Relaxed point defects in InAlGeS (I212121)

Each is one defect in a periodic cell, named by the atoms that it adds and removes. Nearby atoms may have rearranged, and its site needn't be the most stable one. Unless it was free, the lattice is the bulk crystal's, which may come from another functional.

S in place of one Al atom (Al11Ge12In12S13, charge +2, atomic moments summing to 0.6 μB), loosely relaxed in r2SCAN:
48
Lattice="-2.8003 -8.8138 -6.0157 2.8003 -8.8138 6.0157 -11.2011 0 0" pbc="T T T"
Ge -8.005 -7.371 -4.905
Ge -2.831 -7.389 -4.752
S -11.21 -10.342 -4.722
S -5.614 -10.484 -4.623
In -9.702 -8.746 -3.292
In -12.642 -5.901 -3.148
In -4.057 -8.852 -3.014
In -7.034 -5.885 -3.003
In -1.526 -11.883 -2.948
In -7.288 -11.813 -2.803
S -11.439 -13.476 -1.443
S -11.169 -7.322 -1.406
Ge -2.71 -4.43 -1.422
S -5.604 -13.198 -1.29
Ge -2.751 -10.288 -1.314
Ge -8.346 -9.866 -1.298
S -5.517 -7.275 -1.281
Ge -8.383 -4.468 -1.316
Al -1.506 -8.516 -0.145
Al -6.894 -14.719 0.037
Al -1.503 -14.721 -0.038
Al -4.2 -11.783 -0.001
S -9.8 -10.971 0
Al -9.8 -5.977 -0.002
Al -4.199 -5.802 -0.003
Al -7.006 -2.944 0.002
Al -1.391 -2.943 -0.003
Al -4.201 -0.498 0.001
Al -9.8 -0.125 -0.002
Al -6.892 -8.515 0.14
S -2.795 -13.198 1.287
Ge -5.648 -10.285 1.311
Ge -0.054 -9.867 1.296
S -2.882 -7.276 1.276
Ge -0.016 -4.47 1.313
S -8.164 -13.478 1.442
S -8.433 -7.323 1.402
Ge -5.688 -4.434 1.42
In -1.11 -11.815 2.8
In -6.872 -11.883 2.943
In -4.342 -8.851 3.013
In -1.366 -5.888 3.002
In -6.962 -5.902 3.147
In 1.303 -8.745 3.288
S -2.784 -10.484 4.621
S -8.389 -10.342 4.717
Ge -5.568 -7.386 4.751
Ge -0.393 -7.373 4.906

S in place of one In atom (Al12Ge12In11S13, charge +3), relaxed in r2SCAN:
48
Lattice="-2.8003 -8.8138 -6.0157 2.8003 -8.8138 6.0157 -11.2011 0 0" pbc="T T T"
S -11.34 -10.315 -4.902
S -5.632 -10.189 -4.762
Ge -2.825 -7.298 -4.678
Ge -8.261 -7.502 -4.537
S -8.828 -9.414 -3.36
In -1.721 -11.519 -3.317
In -7.211 -11.725 -3.026
In -4.136 -8.726 -2.986
In -12.547 -6.11 -2.919
In -7.08 -5.851 -2.921
S -11.277 -13.152 -1.372
Ge -2.952 -10.341 -1.338
S -11.071 -7.577 -1.283
Ge -8.473 -4.425 -1.31
Ge -8.574 -9.882 -1.177
S -5.553 -7.24 -1.199
S -5.67 -13.309 -1.131
Ge -2.417 -4.585 -1.082
Al -9.777 -11.927 -0.09
Al -1.38 -8.86 -0.063
Al -9.927 -5.984 -0.071
Al -7.064 -2.849 -0.051
Al -1.404 -14.529 0.047
Al -1.395 -2.535 -0.03
Al -7.047 -14.765 0.111
Al -4.262 -11.871 0.073
Al -7 -8.488 0.157
Al -4.103 -5.951 0.162
Ge -0.419 -4.516 1.066
S -8.422 -13.271 1.282
Ge -5.709 -10.277 1.278
Ge 0.174 -10.275 1.265
S -2.779 -7.503 1.334
Ge -5.686 -4.412 1.308
S -2.778 -13.166 1.434
S -8.463 -7.165 1.412
In -6.918 -11.76 2.982
In -4.356 -8.891 2.991
In 1.252 -8.681 2.978
In -1.457 -5.867 3.041
In -1.008 -11.748 3.118
In -6.885 -5.818 3.112
S -2.742 -10.349 4.647
S -8.438 -10.168 4.609
Ge -5.583 -7.381 4.687
Ge -0.011 -7.223 4.689
Al -1.387 -8.875 5.901
Al -7.058 -8.837 5.976

S in place of one In atom (Al12Ge12In11S13, charge +1), relaxed in r2SCAN:
48
Lattice="-2.8003 -8.8138 -6.0157 2.8003 -8.8138 6.0157 -11.2011 0 0" pbc="T T T"
S -5.576 -10.312 -4.76
Ge -2.787 -7.353 -4.717
Ge -8.278 -7.481 -4.53
S -9.347 -8.905 -3.124
In -7.043 -11.794 -3.031
In -1.51 -11.647 -3.008
In -4.089 -8.813 -3.023
In -1.497 -5.966 -2.951
In -6.973 -5.901 -2.945
Ge -8.277 -10.057 -1.479
Ge -8.422 -4.487 -1.361
S -11.206 -13.16 -1.326
Ge -2.836 -10.256 -1.287
Ge -2.79 -4.423 -1.337
S -5.65 -13.293 -1.206
S -11.267 -7.303 -1.152
S -5.513 -7.279 -1.229
Al -9.795 -11.684 -0.113
Al -7.053 -2.897 -0.065
Al -4.14 -0.157 -0.067
Al -1.369 -14.603 -0.005
Al -4.235 -11.82 0.012
Al -1.47 -8.661 0.033
Al -6.916 -8.635 0.042
Al -9.856 -5.953 0.034
Al -1.385 -2.903 -0.04
Al -9.868 -0.156 -0.034
Al -7.063 -14.726 0.111
Al -4.165 -5.87 0.079
S -8.547 -1.623 1.095
S -8.447 -13.166 1.247
S -2.815 -13.239 1.293
Ge -5.635 -10.291 1.33
Ge -0.056 -10.242 1.287
S -8.406 -7.338 1.326
Ge -5.673 -4.38 1.339
S -2.857 -7.312 1.403
Ge 0.021 -4.357 1.359
In -6.912 -11.796 2.99
In -1.246 -11.779 2.979
In -4.373 -8.815 3.045
In 1.252 -8.832 2.999
In -1.309 -5.832 3.015
In -6.882 -5.871 3.06
S -8.459 -10.312 4.626
S -2.797 -10.305 4.692
Ge -5.655 -7.378 4.743
Ge -0.027 -7.3 4.691

Ge in place of one S atom (Al12Ge13In12S11, charge -2), relaxed in r2SCAN:
48
Lattice="-2.8003 -8.8138 -6.0157 2.8003 -8.8138 6.0157 -11.2011 0 0" pbc="T T T"
Al -12.661 -8.812 -5.99
S -5.58 -10.277 -4.717
S -11.228 -10.215 -4.746
Ge -8.369 -7.352 -4.736
Ge -2.834 -7.336 -4.591
In -9.628 -8.837 -3.052
In -7.097 -11.787 -3.03
In -1.516 -11.787 -3.026
In -7.137 -5.854 -3.043
In -4.089 -8.836 -2.922
In -1.536 -5.891 -2.905
S -11.102 -7.355 -1.36
S -11.183 -13.235 -1.258
S -5.593 -13.235 -1.288
Ge -8.372 -10.31 -1.346
Ge -2.742 -10.323 -1.297
S -5.67 -7.331 -1.331
Ge -8.392 -4.369 -1.346
Ge -2.86 -4.361 -1.298
Al -7.02 -14.689 -0.055
Al -1.379 -14.631 0.048
Al -9.737 -11.871 -0.001
Al -4.236 -11.794 0.01
Al -7 -8.767 -0.009
Al -1.334 -8.735 0.01
Al -9.776 -5.918 -0.027
Al -4.277 -5.92 0.03
Al -1.378 -2.896 0.025
Al -7.034 -2.786 -0.023
S -8.412 -13.319 1.281
S -2.798 -13.194 1.299
Ge 0.1 -10.295 1.272
S -8.39 -7.335 1.254
Ge -2.811 -7.34 1.339
Ge 0.023 -4.441 1.342
Ge -5.691 -4.339 1.298
Ge -5.645 -10.289 1.365
In -4.23 -8.771 2.928
In -1.382 -5.951 2.939
In -6.938 -11.767 2.987
In -1.235 -11.7 2.967
In 1.286 -8.795 3.009
In -6.861 -5.881 3
S -2.777 -10.257 4.719
Ge -5.627 -7.413 4.653
Ge 0.042 -7.27 4.669
S -8.414 -10.27 4.754
Al -1.331 -8.852 5.975

Ge in place of one S atom (Al12Ge13In12S11, charge -1, atomic moments summing to 0.6 μB), relaxed in r2SCAN:
48
Lattice="-2.8003 -8.8138 -6.0157 2.8003 -8.8138 6.0157 -11.2011 0 0" pbc="T T T"
Al -12.665 -8.837 -5.981
S -11.257 -10.256 -4.732
S -5.575 -10.293 -4.695
Ge -8.381 -7.369 -4.736
Ge -2.818 -7.323 -4.606
In -9.624 -8.877 -3.057
In -7.089 -11.798 -3.021
In -1.571 -11.843 -3.039
In -7.167 -5.861 -3.044
In -4.076 -8.823 -2.941
In -1.526 -5.871 -2.926
S -11.09 -7.359 -1.401
S -5.681 -7.327 -1.368
S -11.193 -13.228 -1.258
S -5.589 -13.239 -1.266
Ge -8.356 -10.327 -1.333
Ge -2.739 -10.325 -1.323
Ge -8.395 -4.36 -1.342
Ge -2.879 -4.36 -1.322
Al -1.272 -8.764 -0.052
Al -7.029 -14.667 -0.008
Al -9.734 -11.872 0.004
Al -4.207 -11.788 0.007
Al -6.997 -8.747 -0.023
Al -9.788 -5.936 -0.047
Al -4.334 -5.893 -0.025
Al -1.414 -2.912 0.018
Al -7.035 -2.786 -0.02
Al -4.123 -0.054 -0.01
Al -1.377 -14.613 0.056
S -8.393 -7.33 1.245
Ge -2.8 -7.334 1.215
S -8.37 -13.253 1.327
S -2.813 -13.199 1.306
Ge 0.104 -10.301 1.276
Ge -5.553 -10.195 1.348
Ge -0.063 -4.53 1.32
Ge -5.698 -4.338 1.308
In -6.867 -11.689 3.005
In -1.256 -11.695 2.956
In 1.293 -8.808 3.005
In -4.189 -8.669 3.017
In -1.409 -6.042 3.031
In -6.89 -5.872 2.999
S -2.777 -10.241 4.725
Ge -5.656 -7.366 4.69
Ge 0.076 -7.313 4.708
S -8.411 -10.295 4.769

Al in place of one S atom (Al13Ge12In12S11, charge +1), relaxed in r2SCAN:
48
Lattice="-2.8003 -8.8138 -6.0157 2.8003 -8.8138 6.0157 -11.2011 0 0" pbc="T T T"
Ge -8.426 -7.446 -4.791
S -11.353 -10.38 -4.689
S -5.587 -10.354 -4.654
Ge -2.794 -7.331 -4.68
In -9.585 -9.021 -3.125
In -7.267 -5.93 -3.07
In -1.712 -11.977 -2.994
In -4.046 -8.828 -3.011
In -1.421 -5.954 -3.01
In -7.048 -11.831 -2.924
S -10.945 -7.413 -1.539
S -5.694 -7.354 -1.423
S -11.223 -13.228 -1.255
Ge -8.36 -10.348 -1.281
Ge -2.768 -10.308 -1.338
Ge -2.763 -4.481 -1.309
Ge -8.39 -4.377 -1.338
S -5.603 -13.22 -1.14
Al -4.703 -5.627 -0.274
Al -1.222 -8.726 -0.184
Al -9.787 -5.981 -0.078
Al -9.771 -11.866 0.039
Al -6.985 -8.762 0.002
Al -7.054 -2.806 -0.005
Al -9.847 -0.11 0.018
Al -4.116 -0.125 0.003
Al -7.101 -14.654 0.068
Al -1.387 -14.572 0.079
Al -4.182 -11.736 0.076
Al -1.42 -2.951 0.086
Al -2.239 -6.524 0.678
Ge 0.03 -10.314 1.336
S -8.408 -7.358 1.251
Ge -0.245 -4.767 1.344
S -8.352 -13.173 1.405
S -2.84 -13.219 1.351
Ge -5.387 -10.015 1.4
Ge -5.762 -4.314 1.453
In -3.971 -8.27 2.855
In -1.386 -11.723 3.035
In -6.724 -11.568 3.035
In 1.312 -8.837 3.005
In -6.955 -5.951 3.053
In -1.663 -6.204 3.326
S -2.792 -10.262 4.727
Ge -5.625 -7.405 4.701
S -8.428 -10.371 4.788
Ge 0.139 -7.391 4.774

Al in place of one S atom (Al13Ge12In12S11, charge +3), loosely relaxed in r2SCAN:
48
Lattice="-2.8003 -8.8138 -6.0157 2.8003 -8.8138 6.0157 -11.2011 0 0" pbc="T T T"
Ge -2.787 -7.259 -4.851
Ge -8.398 -7.386 -4.759
S -11.266 -10.371 -4.652
S -5.594 -10.333 -4.692
In -4.09 -8.758 -3.202
In -1.577 -11.981 -3.104
In -7.172 -5.894 -3.055
In -1.537 -5.795 -3.1
In -9.622 -8.851 -3.037
In -7.08 -11.771 -2.924
Ge -2.855 -10.281 -1.461
S -5.597 -7.377 -1.354
S -11.164 -7.315 -1.432
Ge -2.809 -4.401 -1.36
S -11.211 -13.138 -1.31
Ge -8.374 -10.272 -1.286
Ge -8.345 -4.432 -1.276
S -5.602 -13.174 -1.199
Al -1.036 -9.016 -0.352
Al -1.459 -14.492 -0.06
Al -9.783 -11.768 0.03
Al -4.214 -11.747 0.046
Al -7.013 -8.716 0.024
Al -9.847 -5.936 0.002
Al -4.199 -5.888 -0.009
Al -6.973 -2.888 0.043
Al -1.423 -2.912 -0.002
Al -9.792 -0.169 0.025
Al -4.157 -0.126 0.025
Al -7.013 -14.538 0.102
Al -3.812 -8.57 0.273
S -2.836 -13.166 1.294
S -8.401 -7.305 1.303
S -8.342 -13.088 1.379
Ge 0.001 -10.29 1.409
Ge -0.284 -4.645 1.355
Ge -5.555 -4.394 1.39
Ge -5.466 -10.095 1.476
In -1.375 -11.751 3.032
In 1.312 -8.75 2.986
In -6.882 -5.859 3.019
In -6.814 -11.705 3.118
In -1.646 -6.161 3.076
In -4.011 -8.439 3.179
S -8.401 -10.313 4.731
Ge 0.035 -7.386 4.745
S -2.814 -10.282 4.752
Ge -5.692 -7.255 4.843

Al in place of one S atom (Al13Ge12In12S11, charge -1), relaxed in r2SCAN:
48
Lattice="-2.8003 -8.8138 -6.0157 2.8003 -8.8138 6.0157 -11.2011 0 0" pbc="T T T"
Al -12.689 -8.871 -5.952
Ge -8.38 -7.406 -4.782
S -11.335 -10.32 -4.699
S -5.558 -10.327 -4.638
Ge -2.786 -7.294 -4.591
In -1.759 -12.018 -3.103
In -9.572 -8.975 -3.121
In -7.255 -5.862 -3.06
In -7.057 -11.843 -2.977
In -4.054 -8.79 -2.928
In -1.505 -5.84 -2.904
S -10.972 -7.368 -1.542
Ge -2.689 -10.346 -1.375
S -5.748 -7.308 -1.443
Ge -2.968 -4.341 -1.362
Ge -8.325 -10.348 -1.31
Ge -8.421 -4.321 -1.341
S -11.223 -13.208 -1.229
S -5.583 -13.238 -1.194
Al -1.099 -8.796 -0.204
Al -9.814 -5.941 -0.075
Al -4.491 -5.84 -0.077
Al -7.068 -14.663 0.037
Al -9.708 -11.896 0.017
Al -4.159 -11.733 0.033
Al -6.977 -8.728 -0.028
Al -1.488 -2.98 0.033
Al -7.054 -2.761 -0.01
Al -4.074 -0.097 0.021
Al -1.363 -14.586 0.101
Al -2.68 -7.217 0.91
S -8.392 -7.308 1.221
S -2.832 -13.192 1.332
Ge 0.152 -10.298 1.259
Ge -0.322 -4.807 1.305
Ge -5.745 -4.295 1.346
S -8.314 -13.196 1.388
Ge -5.378 -9.998 1.374
In -1.287 -11.631 2.927
In -6.756 -11.543 3.004
In 1.334 -8.82 3.004
In -6.941 -5.853 3.016
In -4.001 -8.387 3.07
In -1.58 -6.296 3.23
S -2.779 -10.216 4.747
Ge -5.71 -7.344 4.718
S -8.422 -10.359 4.833
Ge 0.17 -7.371 4.778

Al in place of one S atom (Al13Ge12In12S11, charge +2, atomic moments summing to 0.5 μB), loosely relaxed in r2SCAN:
48
Lattice="-2.8003 -8.8138 -6.0157 2.8003 -8.8138 6.0157 -11.2011 0 0" pbc="T T T"
Ge -8.447 -7.439 -4.783
S -11.331 -10.402 -4.668
S -5.584 -10.354 -4.657
Ge -2.78 -7.339 -4.736
In -9.626 -8.985 -3.095
In -12.626 -5.931 -3.068
In -7.271 -5.937 -3.068
In -1.671 -11.948 -2.967
In -4.037 -8.822 -3.047
In -7.047 -11.802 -2.926
S -11.037 -7.41 -1.487
S -5.681 -7.369 -1.444
S -11.198 -13.234 -1.288
Ge -8.365 -10.324 -1.292
Ge -2.811 -10.301 -1.336
Ge -2.736 -4.475 -1.337
Ge -8.408 -4.404 -1.322
S -5.615 -13.203 -1.143
Al -4.701 -5.618 -0.354
Al -1.262 -8.784 -0.143
Al -9.815 -5.99 -0.052
Al -9.769 -11.855 0.014
Al -6.984 -8.758 0.005
Al -7.045 -2.852 0.005
Al -9.819 -0.158 0.01
Al -4.145 -0.14 0.026
Al -7.092 -14.629 0.07
Al -1.39 -14.555 0.054
Al -4.196 -11.742 0.088
Al -1.414 -2.947 0.087
Al -2.185 -6.403 0.648
S -2.835 -13.22 1.349
S -8.423 -7.368 1.262
S -8.352 -13.152 1.39
Ge 0.045 -10.313 1.351
Ge -5.403 -10.018 1.414
Ge -0.233 -4.723 1.388
Ge -5.69 -4.343 1.438
In -3.955 -8.342 2.894
In -1.388 -11.722 3.03
In -6.721 -11.591 3.041
In 1.322 -8.845 3.029
In -6.941 -5.966 2.995
In -1.655 -6.201 3.356
S -2.807 -10.283 4.736
Ge -5.65 -7.369 4.725
S -8.416 -10.38 4.782
Ge 0.132 -7.415 4.8

In in place of one S atom (Al12Ge12In13S11, charge +1), relaxed in r2SCAN:
48
Lattice="-2.8003 -8.8138 -6.0157 2.8003 -8.8138 6.0157 -11.2011 0 0" pbc="T T T"
Ge -8.412 -7.444 -4.796
S -11.352 -10.352 -4.688
S -5.575 -10.349 -4.651
Ge -2.817 -7.321 -4.67
In -9.557 -9.021 -3.125
In -7.272 -5.92 -3.072
In -1.697 -11.995 -3.048
In -4.049 -8.815 -2.999
In -1.443 -5.939 -3.01
In -7.027 -11.82 -2.919
S -10.93 -7.402 -1.557
Ge -2.767 -10.352 -1.385
S -5.707 -7.35 -1.421
Ge -8.339 -10.343 -1.269
Ge -8.378 -4.37 -1.321
Ge -2.798 -4.441 -1.346
S -11.217 -13.204 -1.243
S -5.604 -13.222 -1.131
Al -4.796 -5.517 -0.368
Al -1.115 -8.871 -0.302
Al -9.789 -5.972 -0.063
Al -9.74 -11.874 0.047
Al -6.976 -8.752 0.025
Al -7.056 -2.783 0.011
Al -9.874 -0.1 0.031
Al -4.087 -0.112 0.011
Al -7.097 -14.658 0.074
Al -1.382 -14.55 0.08
Al -4.183 -11.728 0.077
Al -1.427 -2.964 0.083
In -2.405 -6.766 0.649
S -2.843 -13.206 1.349
Ge 0.078 -10.314 1.346
S -8.403 -7.347 1.262
Ge -0.253 -4.776 1.346
S -8.339 -13.184 1.419
Ge -5.38 -10.015 1.417
Ge -5.764 -4.284 1.467
In -1.392 -11.696 2.997
In -6.721 -11.575 3.038
In 1.329 -8.819 3.021
In -3.992 -8.345 2.984
In -6.957 -5.933 3.053
In -1.63 -6.185 3.328
S -2.782 -10.244 4.736
Ge -5.666 -7.382 4.73
S -8.428 -10.375 4.793
Ge 0.156 -7.375 4.784

In in place of one S atom (Al12Ge12In13S11, charge +3), relaxed in r2SCAN:
48
Lattice="-2.8003 -8.8138 -6.0157 2.8003 -8.8138 6.0157 -11.2011 0 0" pbc="T T T"
Ge -8.345 -7.282 -4.809
Ge -2.836 -7.32 -4.764
S -11.288 -10.343 -4.701
S -5.661 -10.313 -4.608
In -9.681 -8.762 -3.218
In -4.059 -8.785 -3.06
In -1.563 -5.845 -3.083
In -1.611 -11.928 -3.044
In -7.206 -5.892 -2.971
In -7.263 -11.777 -2.942
S -5.662 -7.382 -1.376
S -11.161 -7.265 -1.413
S -11.251 -13.203 -1.265
Ge -8.614 -10.24 -1.275
Ge -2.711 -10.205 -1.339
Ge -8.439 -4.382 -1.3
Ge -2.792 -4.401 -1.346
S -5.651 -13.1 -1.25
Al -11.474 -9.488 -0.888
Al -4.34 -5.877 -0.145
Al -1.469 -14.569 0.01
Al -7.05 -14.524 0.039
Al -4.172 -11.737 0.022
Al -7.084 -8.697 -0.002
Al -9.849 -5.915 0.003
Al -7.029 -2.895 0.016
Al -1.483 -2.862 0.049
Al -9.854 -0.132 0.014
Al -4.185 -0.138 0.031
Al -9.906 -11.826 0.102
In -2.46 -8.308 0.768
S -2.884 -13.207 1.301
Ge -5.55 -10.131 1.319
S -8.454 -7.314 1.299
Ge -0.248 -4.566 1.336
S -8.414 -13.114 1.358
Ge -5.651 -4.451 1.36
Ge -0.165 -10.181 1.464
In -1.432 -11.827 3.024
In -6.821 -11.651 3.043
In 1.305 -8.747 3.03
In -6.935 -5.908 3.029
In -1.484 -5.993 3.144
In -4.298 -8.684 3.162
S -8.456 -10.303 4.73
S -2.84 -10.3 4.755
Ge -0.01 -7.389 4.764
Ge -5.688 -7.28 4.804

In in place of one S atom (Al12Ge12In13S11, charge -1), loosely relaxed in r2SCAN:
48
Lattice="-2.8003 -8.8138 -6.0157 2.8003 -8.8138 6.0157 -11.2011 0 0" pbc="T T T"
Al -12.737 -8.885 -5.955
Ge -8.391 -7.435 -4.808
S -11.37 -10.327 -4.71
S -5.572 -10.355 -4.646
Ge -2.831 -7.315 -4.588
In -1.772 -12.042 -3.142
In -9.569 -9.008 -3.143
In -7.291 -5.878 -3.08
In -7.068 -11.854 -2.986
In -4.088 -8.809 -2.926
In -1.537 -5.877 -2.904
S -10.97 -7.394 -1.573
S -5.794 -7.325 -1.459
Ge -2.711 -10.385 -1.407
Ge -8.45 -4.34 -1.351
Ge -2.994 -4.343 -1.389
Ge -8.336 -10.37 -1.31
S -5.608 -13.256 -1.193
S -11.244 -13.226 -1.232
Al -1.058 -8.888 -0.278
Al -9.839 -5.961 -0.084
Al -4.581 -5.788 -0.13
Al -7.091 -14.691 0.03
Al -9.708 -11.942 0.007
Al -4.181 -11.747 0.028
Al -6.995 -8.746 -0.024
Al -1.503 -3.009 0.023
Al -7.094 -2.771 -0.017
Al -4.076 -0.125 0.009
Al -1.389 -14.601 0.092
In -2.745 -7.293 0.796
Ge 0.172 -10.33 1.241
S -8.411 -7.322 1.213
S -2.855 -13.209 1.325
Ge -0.344 -4.837 1.301
S -8.329 -13.234 1.391
Ge -5.39 -10.013 1.377
Ge -5.797 -4.287 1.36
In -1.303 -11.637 2.891
In -6.784 -11.563 2.99
In 1.317 -8.826 2.983
In -6.967 -5.877 3.011
In -4.035 -8.439 3.128
In -1.613 -6.312 3.237
S -2.791 -10.25 4.75
Ge -5.755 -7.358 4.728
S -8.45 -10.38 4.821
Ge 0.154 -7.391 4.765

In in place of one S atom (Al12Ge12In13S11, charge -3), loosely relaxed in r2SCAN:
48
Lattice="-2.8003 -8.8138 -6.0157 2.8003 -8.8138 6.0157 -11.2011 0 0" pbc="T T T"
Al -12.72 -8.762 -5.959
S -11.272 -10.162 -4.766
Ge -8.335 -7.377 -4.79
S -5.559 -10.299 -4.668
Ge -2.87 -7.321 -4.509
In -1.509 -11.895 -3.084
In -9.557 -8.908 -3.121
In -7.202 -5.825 -3.084
In -7.079 -11.814 -3.018
In -4.076 -8.854 -2.848
In -1.568 -5.908 -2.811
S -10.98 -7.363 -1.485
S -5.753 -7.306 -1.404
Ge -8.415 -4.321 -1.371
Ge -2.674 -10.406 -1.323
Ge -8.345 -10.335 -1.331
Ge -2.916 -4.295 -1.297
S -11.172 -13.264 -1.209
S -5.599 -13.203 -1.211
Al -7.038 -14.727 -0.055
Al -1.17 -8.783 -0.139
Al -9.771 -5.905 -0.069
Al -9.677 -11.94 0.012
Al -6.999 -8.746 -0.015
Al -4.45 -5.814 -0.044
Al -7.095 -2.731 -0.026
Al -4.064 -0.063 -0.035
Al -1.372 -14.618 0.111
Al -4.235 -11.738 0.051
Al -1.382 -2.916 0.056
Ge 0.204 -10.294 1.222
S -8.382 -7.303 1.216
In -2.814 -7.338 1.152
S -8.414 -13.398 1.304
S -2.801 -13.16 1.329
Ge -0.043 -4.56 1.347
Ge -5.793 -4.267 1.326
Ge -5.647 -10.222 1.407
In -1.194 -11.635 2.911
In -6.992 -11.727 2.965
In -4.168 -8.783 3.02
In 1.313 -8.771 2.993
In -6.866 -5.889 2.998
In -1.46 -5.985 3.075
Ge -5.666 -7.426 4.657
Ge 0.107 -7.275 4.701
S -8.444 -10.257 4.807
S -2.742 -10.287 4.77

In in place of one S atom (Al12Ge12In13S11, charge +2, atomic moments summing to 0.5 μB), loosely relaxed in r2SCAN:
48
Lattice="-2.8003 -8.8138 -6.0157 2.8003 -8.8138 6.0157 -11.2011 0 0" pbc="T T T"
Ge -8.352 -7.279 -4.845
S -11.296 -10.401 -4.691
Ge -2.803 -7.315 -4.727
S -5.648 -10.334 -4.59
In -9.661 -8.789 -3.25
In -1.676 -12.025 -3.068
In -4.058 -8.787 -3.05
In -1.55 -5.809 -3.06
In -7.238 -5.873 -2.999
In -7.265 -11.815 -2.939
S -11.136 -7.276 -1.472
Ge -2.694 -10.253 -1.373
S -5.697 -7.376 -1.448
Ge -2.842 -4.374 -1.363
Ge -8.599 -10.235 -1.288
Ge -8.468 -4.374 -1.306
S -11.241 -13.183 -1.224
S -5.664 -13.108 -1.216
Al -11.494 -9.498 -0.913
Al -4.269 -5.986 -0.165
Al -7.106 -14.524 0.041
Al -4.177 -11.715 0.045
Al -7.052 -8.703 -0.018
Al -9.883 -5.919 -0.003
Al -7.008 -2.925 0.012
Al -9.848 -0.148 0.044
Al -4.13 -0.131 0.035
Al -1.442 -14.564 0.05
Al -9.921 -11.769 0.124
Al -1.486 -2.928 0.079
In -2.551 -8.194 0.621
S -2.873 -13.187 1.327
S -8.455 -7.316 1.259
Ge -5.604 -4.502 1.326
S -8.414 -13.058 1.373
Ge -5.451 -10.014 1.379
Ge -0.354 -4.719 1.391
Ge -0.208 -10.086 1.462
In -1.427 -11.761 3.019
In -6.774 -11.578 3.04
In -6.95 -5.906 3.015
In 1.334 -8.739 3.052
In -4.061 -8.464 3.176
In -1.7 -6.233 3.158
S -8.454 -10.341 4.794
S -2.832 -10.274 4.783
Ge 0.041 -7.356 4.78
Ge -5.735 -7.296 4.802

In in place of one Ge atom (Al12Ge11In13S12, charge -1), loosely relaxed in r2SCAN:
48
Lattice="-2.8003 -8.8138 -6.0157 2.8003 -8.8138 6.0157 -11.2011 0 0" pbc="T T T"
S -11.129 -10.362 -4.759
In -2.797 -7.356 -4.842
S -5.633 -10.306 -4.742
Ge -8.413 -7.342 -4.708
In -7.116 -11.737 -2.997
In -1.54 -11.69 -3.036
In -9.703 -8.795 -3.018
In -4.153 -8.756 -2.951
In -7.105 -5.918 -3.004
In -1.446 -5.936 -2.962
S -11.198 -13.119 -1.382
S -5.602 -13.211 -1.293
Ge -2.836 -10.266 -1.328
Ge -8.396 -10.242 -1.332
Ge -8.378 -4.435 -1.332
Ge -2.783 -4.439 -1.332
S -11.142 -7.367 -1.197
S -5.656 -7.322 -1.194
Al -1.437 -14.454 -0.064
Al -9.748 -0.235 -0.074
Al -7.011 -14.617 -0.01
Al -9.79 -11.777 -0.021
Al -4.236 -11.768 -0.004
Al -1.393 -8.784 -0.001
Al -9.791 -5.917 0.045
Al -4.181 -5.94 0.011
Al -6.933 -2.939 -0.018
Al -1.435 -2.893 -0.01
Al -4.197 -0.061 0.002
Al -7.036 -8.733 0.056
S -8.379 -13.175 1.239
S -2.871 -13.168 1.284
Ge -5.618 -10.259 1.35
Ge -0.006 -10.299 1.342
S -2.784 -7.36 1.252
Ge -0.016 -4.385 1.335
S -8.425 -7.333 1.352
Ge -5.566 -4.44 1.362
In -6.869 -11.799 2.984
In -1.271 -11.806 2.999
In -4.28 -8.796 2.996
In 1.253 -8.82 3.037
In -6.871 -5.9 3.032
In -1.296 -5.896 2.989
S -8.402 -10.383 4.641
S -2.771 -10.297 4.713
Ge -5.588 -7.384 4.702
Ge 0 -7.305 4.71
